Relaxed structures: ScCuSSe

Films of ScCuSSe with (100) faces were cut to different thicknesses. Each has the bulk's composition, and bare surfaces. Indices refer to the conventional cell of the ordered crystal (C2/m). The in-plane lattice was held at the bulk's, and all atoms relaxed.

ScCuSSe (C2/m), relaxed in HSE06:
{"group": "C2/m", "cell": {"a": 14.121, "b": 3.789, "c": 6.613, "beta": 115.86}, "sites": [["Cu", "4i", 0.0622, 0, 0.384], ["S", "4i", 0.1379, 0.5, 0.3097], ["Sc", "4i", 0.2463, 0.5, 0.7352], ["Se", "4i", 0.1288, 0, 0.8069]]}

ScCuSSe (C2/m), relaxed in PBEsol:
{"group": "C2/m", "cell": {"a": 13.76, "b": 3.739, "c": 6.493, "beta": 115.59}, "sites": [["Cu", "4i", 0.0684, 0, 0.3963], ["S", "4i", 0.1334, 0.5, 0.3022], ["Sc", "4i", 0.2446, 0.5, 0.7319], ["Se", "4i", 0.1246, 0, 0.8093]]}

ScCuSSe (C2/m), relaxed in r2SCAN+D3(BJ):
{"group": "C2/m", "cell": {"a": 13.882, "b": 3.758, "c": 6.533, "beta": 116.0}, "sites": [["Cu", "4i", 0.0657, 0, 0.3895], ["S", "4i", 0.1335, 0.5, 0.3029], ["Sc", "4i", 0.246, 0.5, 0.7346], ["Se", "4i", 0.1262, 0, 0.8069]]}

The (100) surface of ScCuSSe (C2/m), 6.2 Å film, relaxed in HSE06:
8
Lattice="3.7891 0 0 0 6.6127 0 0 0 17.5098" pbc="T T F"
Cu 0 4.342 6.776
Se 0 2.009 7.145
S 1.895 5.404 7.303
Sc 1.895 3.125 8.699
Sc 0 6.514 8.811
S 0 4.235 10.207
Se 1.895 1.017 10.365
Cu 1.895 5.297 10.734

The (100) surface of ScCuSSe (C2/m), 6.2 Å film, relaxed in PBEsol:
8
Lattice="3.7386 0 0 0 6.4932 0 0 0 17.5098" pbc="T T F"
Cu 0 4.262 6.899
Se 0 1.952 7.12
S 1.869 5.337 7.272
Sc 1.869 3.062 8.699
Sc 0 6.403 8.811
S 0 4.127 10.238
Se 1.869 1.019 10.389
Cu 1.869 5.202 10.611

The (100) surface of ScCuSSe (C2/m), 6.2 Å film, relaxed in r2SCAN:
8
Lattice="3.7812 0 0 0 6.5994 0 0 0 17.5098" pbc="T T F"
Cu 0 4.332 6.854
Se 0 2.009 7.136
S 1.891 5.389 7.268
Sc 1.891 3.112 8.713
Sc 0 6.507 8.797
S 0 4.23 10.242
Se 1.891 1.01 10.374
Cu 1.891 5.287 10.655

The (100) surface of ScCuSSe (C2/m), 6.2 Å film, relaxed in r2SCAN+D3(BJ):
8
Lattice="3.7571 0 0 0 6.5329 0 0 0 17.5098" pbc="T T F"
Cu 0 4.291 6.843
Se 0 1.976 7.121
S 1.879 5.353 7.268
Sc 1.879 3.082 8.701
Sc 0 6.441 8.808
S 0 4.17 10.241
Se 1.879 1.014 10.388
Cu 1.879 5.231 10.667

The (100) surface of ScCuSSe (C2/m), 12.4 Å film, relaxed in HSE06:
16
Lattice="3.7891 0 0 0 6.6127 0 0 0 23.7154" pbc="T T F"
Cu 0 4.329 6.666
Se 0 2.006 7.089
S 1.895 5.41 7.201
Sc 1.895 3.177 8.625
Sc 0 6.454 8.725
S 0 4.268 10.074
Se 1.895 0.98 10.241
Cu 1.895 5.19 11.042
Cu 1.895 0.862 12.674
Se 1.895 5.072 13.475
S 0 1.784 13.642
Sc 0 6.21 14.991
Sc 1.895 2.875 15.09
S 1.895 0.642 16.514
Se 0 4.046 16.626
Cu 0 1.723 17.05

The (100) surface of ScCuSSe (C2/m), 12.4 Å film, relaxed in PBEsol:
16
Lattice="3.7386 0 0 0 6.4932 0 0 0 23.7154" pbc="T T F"
Cu 0 4.273 6.868
Se 0 1.966 7.139
S 1.869 5.364 7.251
Sc 1.869 3.14 8.692
Sc 0 6.357 8.815
S 0 4.179 10.174
Se 1.869 1.013 10.337
Cu 1.869 5.152 10.974
Cu 1.869 0.791 12.741
Se 1.869 4.93 13.378
S 0 1.763 13.542
Sc 0 6.079 14.9
Sc 1.869 2.803 15.023
S 1.869 0.579 16.465
Se 0 3.977 16.576
Cu 0 1.67 16.848

The (100) surface of ScCuSSe (C2/m), 12.4 Å film, relaxed in r2SCAN:
16
Lattice="3.7812 0 0 0 6.5994 0 0 0 23.7154" pbc="T T F"
Cu 0 4.336 6.783
Se 0 2.02 7.116
S 1.891 5.41 7.21
Sc 1.891 3.182 8.672
Sc 0 6.459 8.757
S 0 4.275 10.141
Se 1.891 0.994 10.286
Cu 1.891 5.213 11.01
Cu 1.891 0.827 12.706
Se 1.891 5.045 13.429
S 0 1.764 13.575
Sc 1.891 2.857 15.043
Sc 0 6.18 14.959
S 1.891 0.63 16.505
Se 0 4.02 16.6
Cu 0 1.704 16.932

The (100) surface of ScCuSSe (C2/m), 12.4 Å film, relaxed in r2SCAN+D3(BJ):
16
Lattice="3.7571 0 0 0 6.5329 0 0 0 23.7154" pbc="T T F"
Cu 0 4.284 6.791
Se 0 1.976 7.118
S 1.879 5.362 7.227
Sc 1.879 3.139 8.678
Sc 0 6.382 8.781
S 0 4.201 10.16
Se 1.879 0.988 10.304
Cu 1.879 5.152 11.009
Cu 1.879 0.827 12.707
Se 1.879 4.99 13.411
S 0 1.777 13.556
Sc 0 6.129 14.935
Sc 1.879 2.84 15.037
S 1.879 0.617 16.489
Se 0 4.003 16.598
Cu 0 1.695 16.925

The (100) surface of ScCuSSe (C2/m), 18.6 Å film, relaxed in HSE06:
24
Lattice="3.7891 0 0 0 6.6127 0 0 0 29.921" pbc="T T F"
Cu 0 4.319 6.588
Se 0 1.997 7.013
S 1.895 5.401 7.123
Sc 1.895 3.169 8.551
Sc 0 6.443 8.646
S 0 4.26 9.998
Se 1.895 0.968 10.16
Cu 1.895 5.171 10.981
Cu 1.895 0.842 12.585
Se 1.895 5.069 13.414
S 0 1.803 13.539
Sc 0 6.264 14.91
Sc 1.895 2.814 15.011
S 1.895 0.662 16.382
Se 0 4.008 16.507
Cu 0 1.624 17.336
Cu 0 3.907 18.94
Se 0 1.497 19.761
S 1.895 4.818 19.923
Sc 1.895 2.634 21.275
Sc 0 5.908 21.37
S 0 3.677 22.797
Se 1.895 0.468 22.908
Cu 1.895 4.759 23.333

The (100) surface of ScCuSSe (C2/m), 18.6 Å film, relaxed in PBEsol:
24
Lattice="3.7386 0 0 0 6.4932 0 0 0 29.921" pbc="T T F"
Cu 0 4.27 6.866
Se 0 1.964 7.14
S 1.869 5.362 7.25
Sc 1.869 3.141 8.694
Sc 0 6.352 8.812
S 0 4.178 10.176
Se 1.869 1.009 10.33
Cu 1.869 5.146 10.988
Cu 1.869 0.801 12.722
Se 1.869 4.947 13.395
S 0 1.803 13.517
Sc 0 6.16 14.889
Sc 1.869 2.754 15.032
S 1.869 0.618 16.404
Se 0 3.967 16.526
Cu 0 1.62 17.199
Cu 0 3.768 18.933
Se 0 1.411 19.591
S 1.869 4.735 19.745
Sc 1.869 2.561 21.109
Sc 0 5.772 21.227
S 0 3.552 22.671
Se 1.869 0.456 22.781
Cu 1.869 4.644 23.055

The (100) surface of ScCuSSe (C2/m), 18.6 Å film, relaxed in r2SCAN:
24
Lattice="3.7812 0 0 0 6.5994 0 0 0 29.921" pbc="T T F"
Cu 0 4.333 6.743
Se 0 2.018 7.078
S 1.891 5.407 7.17
Sc 1.891 3.182 8.635
Sc 0 6.454 8.715
S 0 4.274 10.104
Se 1.891 0.99 10.241
Cu 1.891 5.204 10.986
Cu 1.891 0.825 12.651
Se 1.891 5.057 13.407
S 0 1.797 13.513
Sc 0 6.253 14.913
Sc 1.891 2.807 15.008
S 1.891 0.664 16.408
Se 0 4.002 16.514
Cu 0 1.635 17.27
Cu 0 3.855 18.935
Se 0 1.47 19.68
S 1.891 4.785 19.817
Sc 1.891 2.605 21.206
Sc 0 5.877 21.286
Se 1.891 0.442 22.843
S 0 3.652 22.751
Cu 1.891 4.727 23.178

The (100) surface of ScCuSSe (C2/m), 18.6 Å film, relaxed in r2SCAN+D3(BJ):
24
Lattice="3.7571 0 0 0 6.5329 0 0 0 29.921" pbc="T T F"
Cu 0 4.285 6.768
Se 0 1.977 7.098
S 1.879 5.363 7.205
Sc 1.879 3.142 8.659
Sc 0 6.381 8.757
S 0 4.204 10.14
Se 1.879 0.987 10.278
Cu 1.879 5.146 11.003
Cu 1.879 0.817 12.671
Se 1.879 4.992 13.406
S 0 1.798 13.512
Sc 0 6.189 14.906
Sc 1.879 2.779 15.014
S 1.879 0.637 16.409
Se 0 3.976 16.515
Cu 0 1.618 17.25
Cu 0 3.822 18.918
Se 0 1.448 19.643
S 1.879 4.765 19.781
Sc 1.879 2.587 21.164
Sc 0 5.826 21.262
S 0 3.605 22.716
Se 1.879 0.458 22.823
Cu 1.879 4.683 23.153
